Relaxed structures from a DFT study of the reaction Cl* + H* → HCl(g) (recombinative desorption) at neighbouring atoms of two dimers in one row (Si-Cl and Si-H) on otherwise clean Si(001)-2×1, with one C atom as the first atom's partner in its dimer

They can include metastable forms and reference structures, such as a clean host or a free molecule. Learned potentials proposed many of the starting structures, and made any amorphous part.

A slab (CClH33Si111), relaxed in r2SCAN+rVV10 with the first 64 atoms held:
146
Lattice="15.3748 0 0 0 15.3748 0 0 0 22.5" pbc="T T F"
H 1.922 0.789 6
H 5.766 0.789 6
H 9.609 0.789 6
H 13.453 0.789 6
H 1.922 3.055 6
H 5.766 3.055 6
H 9.609 3.055 6
H 13.453 3.055 6
H 1.922 4.633 6
H 5.766 4.633 6
H 9.609 4.633 6
H 13.453 4.633 6
H 1.922 6.899 6
H 5.766 6.899 6
H 9.609 6.899 6
H 13.453 6.899 6
H 1.922 8.476 6
H 5.766 8.476 6
H 9.609 8.476 6
H 13.453 8.476 6
H 1.922 10.742 6
H 5.766 10.742 6
H 9.609 10.742 6
H 13.453 10.742 6
H 1.922 12.32 6
H 5.766 12.32 6
H 9.609 12.32 6
H 13.453 12.32 6
H 1.922 14.586 6
H 5.766 14.586 6
H 9.609 14.586 6
H 13.453 14.586 6
Si 1.922 1.922 6.968
Si 5.766 1.922 6.968
Si 9.609 1.922 6.968
Si 13.453 1.922 6.968
Si 1.922 5.766 6.968
Si 5.766 5.766 6.968
Si 9.609 5.766 6.968
Si 13.453 5.766 6.968
Si 1.922 9.609 6.968
Si 5.766 9.609 6.968
Si 9.609 9.609 6.968
Si 13.453 9.609 6.968
Si 1.922 13.453 6.968
Si 5.766 13.453 6.968
Si 9.609 13.453 6.968
Si 13.453 13.453 6.968
Si 0 1.922 8.327
Si 3.844 1.922 8.327
Si 7.687 1.922 8.327
Si 11.531 1.922 8.327
Si 0 5.766 8.327
Si 3.844 5.766 8.327
Si 7.687 5.766 8.327
Si 11.531 5.766 8.327
Si 0 9.609 8.327
Si 3.844 9.609 8.327
Si 7.687 9.609 8.327
Si 11.531 9.609 8.327
Si 0 13.453 8.327
Si 3.844 13.453 8.327
Si 7.687 13.453 8.327
Si 11.531 13.453 8.327
Si 3.898 0.002 9.678
Si 7.664 -0.001 9.685
Si 11.58 -0.001 9.689
Si 15.348 0.001 9.686
Si 3.868 3.848 9.696
Si 7.617 3.843 9.678
Si 11.556 3.84 9.678
Si 15.304 3.85 9.692
Si 0.003 7.685 9.676
Si 3.914 7.684 9.678
Si 7.685 7.695 9.692
Si 11.595 7.692 9.682
Si 3.863 11.527 9.689
Si 7.616 11.529 9.676
Si 11.561 11.532 9.675
Si 15.306 11.523 9.688
Si 1.944 0.002 10.938
Si 1.89 3.847 10.943
Si 9.583 3.817 10.907
Si 1.965 7.682 10.942
Si 1.89 11.527 10.941
Si 9.586 11.562 10.899
Si 9.624 0.009 10.957
Si 9.655 7.71 10.965
Si 5.782 0.01 11.134
Si 13.467 0.003 11.146
Si 5.796 7.673 11.134
Si 13.501 7.674 11.112
Si 5.748 3.862 11.165
Si 13.412 3.86 11.163
Si 5.742 11.512 11.153
Si 13.417 11.503 11.158
Si 9.583 5.724 12.212
Si 9.601 13.446 12.247
Si 1.919 1.922 12.266
Si 9.601 1.929 12.277
Si 1.929 5.765 12.278
Si 1.925 9.606 12.268
Si 9.584 9.694 12.253
Si 1.913 13.453 12.262
Si 13.455 13.44 12.538
Si 5.735 13.456 12.528
Si 5.767 1.927 12.556
Si 13.442 1.929 12.557
Si 5.81 5.789 12.591
Si 13.43 5.803 12.57
Si 13.452 9.549 12.558
Si 5.769 9.573 12.557
Si 3.732 1.819 13.8
Si 11.405 1.895 13.799
Si 0.102 2.03 13.801
Si 7.792 2.067 13.815
Si 0.101 5.664 13.807
Si 7.882 5.73 13.813
Si 3.754 5.878 13.814
Si 11.364 6.053 13.781
Si 11.421 9.256 13.812
Si 3.739 9.489 13.811
Si 7.814 9.564 13.785
Si 0.11 9.696 13.802
Si 0.102 13.34 13.8
Si 7.765 13.408 13.757
Si 11.413 13.443 13.756
Si 3.722 13.563 13.8
C 10.722 7.676 14.377
Si 0.982 -0.001 14.534
Si 8.686 0.035 14.52
Si 2.856 3.852 14.539
Si 2.852 11.523 14.53
Si 10.531 3.983 14.604
Si 1.005 7.677 14.55
Si 10.754 11.343 14.673
Si 8.884 7.672 14.788
Si 8.392 11.492 14.979
Si 10.9 15.346 15.173
Si 3.206 0.003 15.261
Si 0.628 3.844 15.258
Si 8.302 3.89 15.259
Si 3.224 7.683 15.28
Si 0.627 11.521 15.251
H 7.984 11.533 16.41
Cl 8.593 7.728 16.847

A slab (CClH33Si111), relaxed in r2SCAN+rVV10 with the first 64 atoms held:
146
Lattice="15.3748 0 0 0 15.3748 0 0 0 25" pbc="T T F"
H 1.922 0.789 6
H 5.766 0.789 6
H 9.609 0.789 6
H 13.453 0.789 6
H 1.922 3.055 6
H 5.766 3.055 6
H 9.609 3.055 6
H 13.453 3.055 6
H 1.922 4.633 6
H 5.766 4.633 6
H 9.609 4.633 6
H 13.453 4.633 6
H 1.922 6.899 6
H 5.766 6.899 6
H 9.609 6.899 6
H 13.453 6.899 6
H 1.922 8.476 6
H 5.766 8.476 6
H 9.609 8.476 6
H 13.453 8.476 6
H 1.922 10.742 6
H 5.766 10.742 6
H 9.609 10.742 6
H 13.453 10.742 6
H 1.922 12.32 6
H 5.766 12.32 6
H 9.609 12.32 6
H 13.453 12.32 6
H 1.922 14.586 6
H 5.766 14.586 6
H 9.609 14.586 6
H 13.453 14.586 6
Si 1.922 1.922 6.968
Si 5.766 1.922 6.968
Si 9.609 1.922 6.968
Si 13.453 1.922 6.968
Si 1.922 5.766 6.968
Si 5.766 5.766 6.968
Si 9.609 5.766 6.968
Si 13.453 5.766 6.968
Si 1.922 9.609 6.968
Si 5.766 9.609 6.968
Si 9.609 9.609 6.968
Si 13.453 9.609 6.968
Si 1.922 13.453 6.968
Si 5.766 13.453 6.968
Si 9.609 13.453 6.968
Si 13.453 13.453 6.968
Si 0 1.922 8.327
Si 3.844 1.922 8.327
Si 7.687 1.922 8.327
Si 11.531 1.922 8.327
Si 0 5.766 8.327
Si 3.844 5.766 8.327
Si 7.687 5.766 8.327
Si 11.531 5.766 8.327
Si 0 9.609 8.327
Si 3.844 9.609 8.327
Si 7.687 9.609 8.327
Si 11.531 9.609 8.327
Si 0 13.453 8.327
Si 3.844 13.453 8.327
Si 7.687 13.453 8.327
Si 11.531 13.453 8.327
Si 3.898 0.002 9.679
Si 7.663 0 9.685
Si 11.58 -0.001 9.689
Si 15.348 0.001 9.686
Si 3.868 3.848 9.696
Si 7.617 3.843 9.679
Si 11.556 3.84 9.678
Si 15.304 3.85 9.692
Si 0.003 7.685 9.675
Si 3.914 7.684 9.678
Si 7.685 7.695 9.692
Si 11.594 7.692 9.682
Si 3.863 11.527 9.689
Si 7.615 11.529 9.675
Si 11.561 11.532 9.675
Si 15.306 11.523 9.688
Si 1.944 0.001 10.939
Si 1.89 3.847 10.943
Si 9.583 3.819 10.906
Si 1.965 7.683 10.942
Si 1.891 11.527 10.941
Si 9.586 11.564 10.898
Si 9.623 0.011 10.957
Si 9.655 7.712 10.966
Si 5.782 0.01 11.134
Si 13.468 0.002 11.145
Si 5.796 7.673 11.135
Si 13.501 7.675 11.112
Si 5.748 3.862 11.166
Si 13.412 3.86 11.162
Si 5.743 11.512 11.153
Si 13.417 11.503 11.158
Si 9.585 5.726 12.211
Si 9.601 13.447 12.247
Si 1.916 1.922 12.267
Si 9.601 1.931 12.275
Si 1.928 5.765 12.278
Si 1.925 9.606 12.268
Si 9.585 9.697 12.254
Si 1.914 13.452 12.262
Si 13.456 13.439 12.538
Si 5.736 13.456 12.528
Si 5.767 1.926 12.557
Si 13.442 1.93 12.555
Si 5.81 5.789 12.592
Si 13.43 5.803 12.569
Si 13.452 9.549 12.558
Si 5.769 9.573 12.557
Si 3.732 1.818 13.8
Si 11.405 1.897 13.797
Si 0.099 2.029 13.802
Si 7.793 2.066 13.815
Si 0.1 5.664 13.807
Si 7.883 5.731 13.812
Si 3.754 5.877 13.813
Si 11.365 6.054 13.781
Si 11.422 9.256 13.813
Si 3.739 9.488 13.811
Si 7.814 9.564 13.785
Si 0.111 9.695 13.802
Si 0.102 13.339 13.8
Si 7.765 13.408 13.757
Si 11.414 13.441 13.754
Si 3.722 13.562 13.801
C 10.724 7.676 14.379
Si 8.689 0.034 14.519
Si 2.857 3.851 14.539
Si 1.005 7.677 14.55
Si 2.853 11.522 14.531
Si 0.981 15.372 14.534
Si 10.534 3.984 14.606
Si 10.754 11.341 14.672
Si 8.886 7.672 14.789
Si 8.393 11.491 14.98
Si 10.903 15.346 15.169
Si 3.206 0.003 15.26
Si 0.629 3.844 15.257
Si 8.303 3.89 15.257
Si 3.224 7.682 15.279
Si 0.627 11.52 15.252
H 7.984 11.533 16.411
Cl 8.592 7.729 16.847

A slab (CH32Si111), relaxed in r2SCAN+rVV10 with the first 64 atoms held:
144
Lattice="15.3748 0 0 0 15.3748 0 0 0 25" pbc="T T F"
H 1.922 0.789 6
H 5.766 0.789 6
H 9.609 0.789 6
H 13.453 0.789 6
H 1.922 3.055 6
H 5.766 3.055 6
H 9.609 3.055 6
H 13.453 3.055 6
H 1.922 4.633 6
H 5.766 4.633 6
H 9.609 4.633 6
H 13.453 4.633 6
H 1.922 6.899 6
H 5.766 6.899 6
H 9.609 6.899 6
H 13.453 6.899 6
H 1.922 8.476 6
H 5.766 8.476 6
H 9.609 8.476 6
H 13.453 8.476 6
H 1.922 10.742 6
H 5.766 10.742 6
H 9.609 10.742 6
H 13.453 10.742 6
H 1.922 12.32 6
H 5.766 12.32 6
H 9.609 12.32 6
H 13.453 12.32 6
H 1.922 14.586 6
H 5.766 14.586 6
H 9.609 14.586 6
H 13.453 14.586 6
Si 1.922 1.922 6.968
Si 5.766 1.922 6.968
Si 9.609 1.922 6.968
Si 13.453 1.922 6.968
Si 1.922 5.766 6.968
Si 5.766 5.766 6.968
Si 9.609 5.766 6.968
Si 13.453 5.766 6.968
Si 1.922 9.609 6.968
Si 5.766 9.609 6.968
Si 9.609 9.609 6.968
Si 13.453 9.609 6.968
Si 1.922 13.453 6.968
Si 5.766 13.453 6.968
Si 9.609 13.453 6.968
Si 13.453 13.453 6.968
Si 0 1.922 8.327
Si 3.844 1.922 8.327
Si 7.687 1.922 8.327
Si 11.531 1.922 8.327
Si 0 5.766 8.327
Si 3.844 5.766 8.327
Si 7.687 5.766 8.327
Si 11.531 5.766 8.327
Si 0 9.609 8.327
Si 3.844 9.609 8.327
Si 7.687 9.609 8.327
Si 11.531 9.609 8.327
Si 0 13.453 8.327
Si 3.844 13.453 8.327
Si 7.687 13.453 8.327
Si 11.531 13.453 8.327
Si 3.908 0 9.684
Si 7.675 0 9.692
Si 11.589 0 9.687
Si 15.352 0 9.689
Si 3.862 3.847 9.692
Si 7.613 3.841 9.675
Si 11.558 3.84 9.675
Si 15.302 3.85 9.692
Si 3.915 7.687 9.686
Si 7.67 7.687 9.678
Si 11.596 7.687 9.674
Si 15.371 7.687 9.679
Si 3.862 11.528 9.692
Si 7.613 11.534 9.675
Si 11.558 11.535 9.675
Si 15.301 11.525 9.692
Si 1.951 0 10.94
Si 1.888 3.847 10.942
Si 9.581 3.793 10.897
Si 1.961 7.688 10.943
Si 9.64 7.688 10.922
Si 1.888 11.529 10.942
Si 9.581 11.581 10.897
Si 9.642 0 10.96
Si 5.795 0 11.147
Si 5.804 7.687 11.15
Si 13.49 7.688 11.121
Si 13.471 0 11.151
Si 5.742 3.852 11.158
Si 13.409 3.862 11.165
Si 5.742 11.522 11.157
Si 13.409 11.513 11.165
Si 9.591 5.712 12.184
Si 9.591 9.663 12.185
Si 1.919 1.923 12.267
Si 9.608 1.922 12.277
Si 1.921 5.767 12.273
Si 1.921 9.609 12.273
Si 1.919 13.453 12.267
Si 9.608 13.453 12.276
Si 5.769 1.924 12.558
Si 13.444 1.93 12.558
Si 5.79 5.778 12.578
Si 13.424 5.809 12.572
Si 5.79 9.597 12.577
Si 13.423 9.565 12.571
Si 13.444 13.445 12.558
Si 5.769 13.45 12.559
Si 3.734 1.817 13.803
Si 11.414 1.882 13.812
Si 0.103 2.03 13.802
Si 7.799 2.037 13.811
Si 7.86 5.644 13.798
Si 0.097 5.668 13.806
Si 3.743 5.876 13.811
Si 11.343 6.041 13.767
Si 11.343 9.335 13.767
Si 3.743 9.501 13.811
Si 0.097 9.704 13.806
Si 7.859 9.729 13.798
Si 0.103 13.342 13.802
Si 7.799 13.336 13.811
Si 11.414 13.494 13.812
Si 3.734 13.559 13.803
C 10.655 7.688 14.328
Si 8.855 7.687 14.418
Si 0.984 -0.001 14.537
Si 8.677 -0.001 14.529
Si 2.85 3.848 14.539
Si 0.998 7.686 14.546
Si 2.85 11.528 14.54
Si 10.534 3.953 14.585
Si 10.534 11.423 14.585
Si 10.895 0.001 15.229
Si 3.209 0.001 15.26
Si 0.622 3.847 15.258
Si 8.308 3.847 15.284
Si 3.22 7.688 15.272
Si 0.621 11.526 15.258
Si 8.308 11.526 15.283

A slab (CH32Si111), relaxed in r2SCAN+rVV10 with the first 64 atoms held:
144
Lattice="15.3748 0 0 0 15.3748 0 0 0 25" pbc="T T F"
H 1.922 0.789 6
H 5.766 0.789 6
H 9.609 0.789 6
H 13.453 0.789 6
H 1.922 3.055 6
H 5.766 3.055 6
H 9.609 3.055 6
H 13.453 3.055 6
H 1.922 4.633 6
H 5.766 4.633 6
H 9.609 4.633 6
H 13.453 4.633 6
H 1.922 6.899 6
H 5.766 6.899 6
H 9.609 6.899 6
H 13.453 6.899 6
H 1.922 8.476 6
H 5.766 8.476 6
H 9.609 8.476 6
H 13.453 8.476 6
H 1.922 10.742 6
H 5.766 10.742 6
H 9.609 10.742 6
H 13.453 10.742 6
H 1.922 12.32 6
H 5.766 12.32 6
H 9.609 12.32 6
H 13.453 12.32 6
H 1.922 14.586 6
H 5.766 14.586 6
H 9.609 14.586 6
H 13.453 14.586 6
Si 1.922 1.922 6.968
Si 5.766 1.922 6.968
Si 9.609 1.922 6.968
Si 13.453 1.922 6.968
Si 1.922 5.766 6.968
Si 5.766 5.766 6.968
Si 9.609 5.766 6.968
Si 13.453 5.766 6.968
Si 1.922 9.609 6.968
Si 5.766 9.609 6.968
Si 9.609 9.609 6.968
Si 13.453 9.609 6.968
Si 1.922 13.453 6.968
Si 5.766 13.453 6.968
Si 9.609 13.453 6.968
Si 13.453 13.453 6.968
Si 0 1.922 8.327
Si 3.844 1.922 8.327
Si 7.687 1.922 8.327
Si 11.531 1.922 8.327
Si 0 5.766 8.327
Si 3.844 5.766 8.327
Si 7.687 5.766 8.327
Si 11.531 5.766 8.327
Si 0 9.609 8.327
Si 3.844 9.609 8.327
Si 7.687 9.609 8.327
Si 11.531 9.609 8.327
Si 0 13.453 8.327
Si 3.844 13.453 8.327
Si 7.687 13.453 8.327
Si 11.531 13.453 8.327
Si 3.867 0 9.693
Si 7.634 0 9.693
Si 11.544 0 9.691
Si 15.31 0 9.684
Si 3.903 3.843 9.684
Si 7.665 3.837 9.679
Si 11.595 3.84 9.682
Si 15.342 3.849 9.697
Si 3.859 7.687 9.686
Si 7.629 7.687 9.666
Si 11.56 7.687 9.671
Si 15.324 7.687 9.67
Si 3.903 11.532 9.684
Si 7.665 11.537 9.679
Si 11.594 11.534 9.682
Si 15.342 11.525 9.697
Si 1.892 0 10.94
Si 1.947 3.845 10.94
Si 9.634 3.789 10.926
Si 1.892 7.687 10.944
Si 9.584 7.687 10.903
Si 1.946 11.53 10.94
Si 9.633 11.586 10.926
Si 9.585 0 10.967
Si 13.422 0 11.147
Si 5.795 3.835 11.143
Si 5.749 7.687 11.127
Si 13.448 7.687 11.117
Si 5.795 11.539 11.143
Si 5.749 0 11.157
Si 13.46 3.867 11.171
Si 13.46 11.508 11.171
Si 9.649 5.735 12.179
Si 9.65 9.639 12.178
Si 1.924 1.923 12.265
Si 9.623 1.912 12.303
Si 1.92 5.764 12.271
Si 1.92 9.611 12.271
Si 1.923 13.452 12.266
Si 9.623 13.463 12.303
Si 5.757 5.772 12.536
Si 5.756 9.602 12.535
Si 5.78 1.924 12.573
Si 13.453 1.927 12.555
Si 13.419 5.814 12.573
Si 13.42 9.561 12.574
Si 13.453 13.448 12.554
Si 5.78 13.45 12.572
Si 7.829 5.739 13.717
Si 7.829 9.634 13.715
Si 0.109 1.816 13.801
Si 7.808 1.799 13.848
Si 3.737 2.032 13.805
Si 11.444 2.069 13.834
Si 3.738 5.656 13.807
Si 0.096 5.881 13.803
Si 11.34 5.971 13.779
Si 11.34 9.403 13.778
Si 0.096 9.492 13.804
Si 3.737 9.72 13.807
Si 3.737 13.344 13.805
Si 11.444 13.308 13.833
Si 0.108 13.556 13.802
Si 7.807 13.576 13.848
Si 8.938 7.687 14.344
C 10.726 7.687 14.287
Si 2.85 0 14.535
Si 8.786 3.787 14.532
Si 0.981 3.851 14.535
Si 2.859 7.688 14.537
Si 0.98 11.522 14.537
Si 8.784 11.587 14.531
Si 10.571 0.001 14.569
Si 10.976 4.003 15.186
Si 10.974 11.372 15.183
Si 0.629 -0.001 15.259
Si 8.346 0 15.3
Si 3.208 3.843 15.265
Si 0.642 7.686 15.263
Si 3.207 11.532 15.265

A slab (CClH35Si111), relaxed in r2SCAN+rVV10 with the first 64 atoms held:
148
Lattice="15.3748 0 0 0 15.3748 0 0 0 25" pbc="T T F"
H 1.922 0.789 6
H 5.766 0.789 6
H 9.609 0.789 6
H 13.453 0.789 6
H 1.922 3.055 6
H 5.766 3.055 6
H 9.609 3.055 6
H 13.453 3.055 6
H 1.922 4.633 6
H 5.766 4.633 6
H 9.609 4.633 6
H 13.453 4.633 6
H 1.922 6.899 6
H 5.766 6.899 6
H 9.609 6.899 6
H 13.453 6.899 6
H 1.922 8.476 6
H 5.766 8.476 6
H 9.609 8.476 6
H 13.453 8.476 6
H 1.922 10.742 6
H 5.766 10.742 6
H 9.609 10.742 6
H 13.453 10.742 6
H 1.922 12.32 6
H 5.766 12.32 6
H 9.609 12.32 6
H 13.453 12.32 6
H 1.922 14.586 6
H 5.766 14.586 6
H 9.609 14.586 6
H 13.453 14.586 6
Si 1.922 1.922 6.968
Si 5.766 1.922 6.968
Si 9.609 1.922 6.968
Si 13.453 1.922 6.968
Si 1.922 5.766 6.968
Si 5.766 5.766 6.968
Si 9.609 5.766 6.968
Si 13.453 5.766 6.968
Si 1.922 9.609 6.968
Si 5.766 9.609 6.968
Si 9.609 9.609 6.968
Si 13.453 9.609 6.968
Si 1.922 13.453 6.968
Si 5.766 13.453 6.968
Si 9.609 13.453 6.968
Si 13.453 13.453 6.968
Si 0 1.922 8.327
Si 3.844 1.922 8.327
Si 7.687 1.922 8.327
Si 11.531 1.922 8.327
Si 0 5.766 8.327
Si 3.844 5.766 8.327
Si 7.687 5.766 8.327
Si 11.531 5.766 8.327
Si 0 9.609 8.327
Si 3.844 9.609 8.327
Si 7.687 9.609 8.327
Si 11.531 9.609 8.327
Si 0 13.453 8.327
Si 3.844 13.453 8.327
Si 7.687 13.453 8.327
Si 11.531 13.453 8.327
Si 3.906 0.002 9.682
Si 7.678 -0.001 9.694
Si 15.349 0 9.691
Si 3.869 3.848 9.696
Si 7.625 3.845 9.684
Si 11.558 3.842 9.679
Si 15.306 3.85 9.692
Si 3.902 7.685 9.679
Si 7.648 7.686 9.664
Si 11.591 7.689 9.673
Si 15.367 7.687 9.677
Si 3.866 11.528 9.691
Si 7.629 11.53 9.681
Si 11.566 11.533 9.674
Si 15.307 11.526 9.69
Si 11.582 15.373 9.693
Si 1.949 0 10.939
Si 1.891 3.847 10.944
Si 9.593 3.819 10.923
Si 1.954 7.687 10.944
Si 9.615 7.691 10.895
Si 1.892 11.529 10.941
Si 9.601 11.547 10.912
Si 9.636 15.364 10.978
Si 5.793 0.006 11.142
Si 5.784 7.679 11.133
Si 13.488 7.694 11.117
Si 13.467 0 11.154
Si 5.751 3.858 11.165
Si 13.413 3.865 11.162
Si 5.75 11.519 11.152
Si 13.418 11.515 11.16
Si 9.573 5.755 12.189
Si 9.601 9.621 12.186
Si 1.921 1.921 12.267
Si 9.61 1.926 12.29
Si 1.923 5.767 12.275
Si 1.918 9.609 12.272
Si 9.643 13.428 12.282
Si 1.922 13.452 12.265
Si 5.759 13.453 12.543
Si 5.772 1.926 12.563
Si 13.446 1.935 12.558
Si 5.796 5.789 12.582
Si 13.424 5.815 12.563
Si 5.774 9.582 12.553
Si 13.417 9.569 12.565
Si 13.443 13.444 12.561
Si 11.334 6.055 13.738
Si 11.323 9.395 13.742
Si 7.85 9.593 13.739
Si 3.735 1.818 13.804
Si 11.42 1.903 13.817
Si 0.103 2.029 13.802
Si 7.8 2.05 13.824
Si 0.094 5.674 13.804
Si 7.874 5.73 13.799
Si 3.747 5.879 13.813
Si 3.74 9.495 13.807
Si 0.091 9.709 13.801
Si 0.105 13.341 13.798
Si 7.797 13.394 13.774
Si 11.417 13.432 13.819
Si 3.734 13.561 13.804
Si 8.706 0.025 14.543
Si 2.856 3.851 14.54
Si 0.995 7.692 14.543
Si 2.852 11.526 14.534
Si 0.983 15.372 14.537
Si 10.513 3.979 14.573
C 10.765 7.712 14.58
Si 8.801 7.687 14.792
Si 10.849 11.401 14.98
Si 8.45 11.484 15.001
Si 0.627 3.85 15.248
Si 8.302 3.895 15.244
Si 10.915 15.362 15.175
Si 3.208 0.002 15.26
Si 3.214 7.689 15.272
Si 0.625 11.526 15.256
H 11.141 7.706 15.612
H 11.366 11.395 16.381
H 7.88 11.472 16.377
Cl 8.485 7.747 16.847

A slab (CClH33Si111), relaxed in r2SCAN+rVV10 with the first 64 atoms held:
146
Lattice="15.3748 0 0 0 15.3748 0 0 0 25" pbc="T T F"
H 1.922 0.789 6
H 5.766 0.789 6
H 9.609 0.789 6
H 13.453 0.789 6
H 1.922 3.055 6
H 5.766 3.055 6
H 9.609 3.055 6
H 13.453 3.055 6
H 1.922 4.633 6
H 5.766 4.633 6
H 9.609 4.633 6
H 13.453 4.633 6
H 1.922 6.899 6
H 5.766 6.899 6
H 9.609 6.899 6
H 13.453 6.899 6
H 1.922 8.476 6
H 5.766 8.476 6
H 9.609 8.476 6
H 13.453 8.476 6
H 1.922 10.742 6
H 5.766 10.742 6
H 9.609 10.742 6
H 13.453 10.742 6
H 1.922 12.32 6
H 5.766 12.32 6
H 9.609 12.32 6
H 13.453 12.32 6
H 1.922 14.586 6
H 5.766 14.586 6
H 9.609 14.586 6
H 13.453 14.586 6
Si 1.922 1.922 6.968
Si 5.766 1.922 6.968
Si 9.609 1.922 6.968
Si 13.453 1.922 6.968
Si 1.922 5.766 6.968
Si 5.766 5.766 6.968
Si 9.609 5.766 6.968
Si 13.453 5.766 6.968
Si 1.922 9.609 6.968
Si 5.766 9.609 6.968
Si 9.609 9.609 6.968
Si 13.453 9.609 6.968
Si 1.922 13.453 6.968
Si 5.766 13.453 6.968
Si 9.609 13.453 6.968
Si 13.453 13.453 6.968
Si 0 1.922 8.327
Si 3.844 1.922 8.327
Si 7.687 1.922 8.327
Si 11.531 1.922 8.327
Si 0 5.766 8.327
Si 3.844 5.766 8.327
Si 7.687 5.766 8.327
Si 11.531 5.766 8.327
Si 0 9.609 8.327
Si 3.844 9.609 8.327
Si 7.687 9.609 8.327
Si 11.531 9.609 8.327
Si 0 13.453 8.327
Si 3.844 13.453 8.327
Si 7.687 13.453 8.327
Si 11.531 13.453 8.327
Si 3.901 0.002 9.68
Si 7.67 0 9.69
Si 11.579 -0.001 9.692
Si 15.348 0.001 9.689
Si 3.868 3.848 9.694
Si 7.619 3.845 9.68
Si 11.558 3.842 9.677
Si 15.307 3.85 9.69
Si 3.906 7.685 9.678
Si 7.663 7.687 9.675
Si 11.591 7.69 9.678
Si 15.372 7.687 9.675
Si 3.866 11.528 9.69
Si 7.628 11.528 9.684
Si 11.565 11.532 9.676
Si 15.308 11.525 9.688
Si 1.947 0.002 10.939
Si 1.891 3.847 10.943
Si 9.588 3.81 10.912
Si 1.958 7.686 10.943
Si 9.629 7.689 10.926
Si 1.892 11.528 10.942
Si 9.602 11.548 10.919
Si 9.629 15.368 10.971
Si 5.787 0.01 11.137
Si 5.788 7.678 11.133
Si 13.494 7.688 11.113
Si 13.466 0.003 11.152
Si 5.748 3.862 11.164
Si 13.415 3.864 11.158
Si 5.747 11.517 11.153
Si 13.421 11.514 11.158
Si 9.566 5.733 12.199
Si 9.581 9.634 12.222
Si 1.919 1.923 12.267
Si 9.599 1.924 12.283
Si 1.924 5.767 12.275
Si 1.922 9.607 12.271
Si 9.622 13.433 12.275
Si 1.918 13.454 12.264
Si 5.746 13.458 12.534
Si 5.766 1.929 12.558
Si 13.447 1.938 12.555
Si 5.797 5.791 12.584
Si 13.437 5.811 12.561
Si 5.769 9.579 12.556
Si 13.443 9.565 12.558
Si 13.449 13.444 12.553
Si 3.733 1.82 13.803
Si 11.412 1.92 13.799
Si 0.103 2.035 13.803
Si 7.791 2.068 13.818
Si 0.101 5.669 13.807
Si 7.868 5.735 13.806
Si 3.746 5.881 13.812
Si 11.368 6.067 13.76
Si 11.384 9.339 13.774
Si 3.738 9.493 13.81
Si 7.823 9.585 13.77
Si 0.103 9.706 13.803
Si 0.105 13.345 13.799
Si 7.777 13.405 13.768
Si 11.418 13.442 13.795
Si 3.729 13.565 13.802
C 10.706 7.707 14.326
Si 0.984 0.003 14.535
Si 8.684 0.039 14.529
Si 2.854 3.853 14.54
Si 0.999 7.687 14.548
Si 2.856 11.527 14.532
Si 10.503 4.002 14.574
Si 8.853 7.684 14.768
Si 10.802 11.388 14.855
Si 8.421 11.496 14.994
Si 10.896 -0.001 15.151
Si 3.208 0.005 15.262
Si 0.626 3.85 15.261
Si 8.288 3.901 15.256
Si 3.219 7.687 15.278
Si 0.631 11.528 15.253
H 7.908 11.507 16.392
Cl 8.656 7.724 16.835
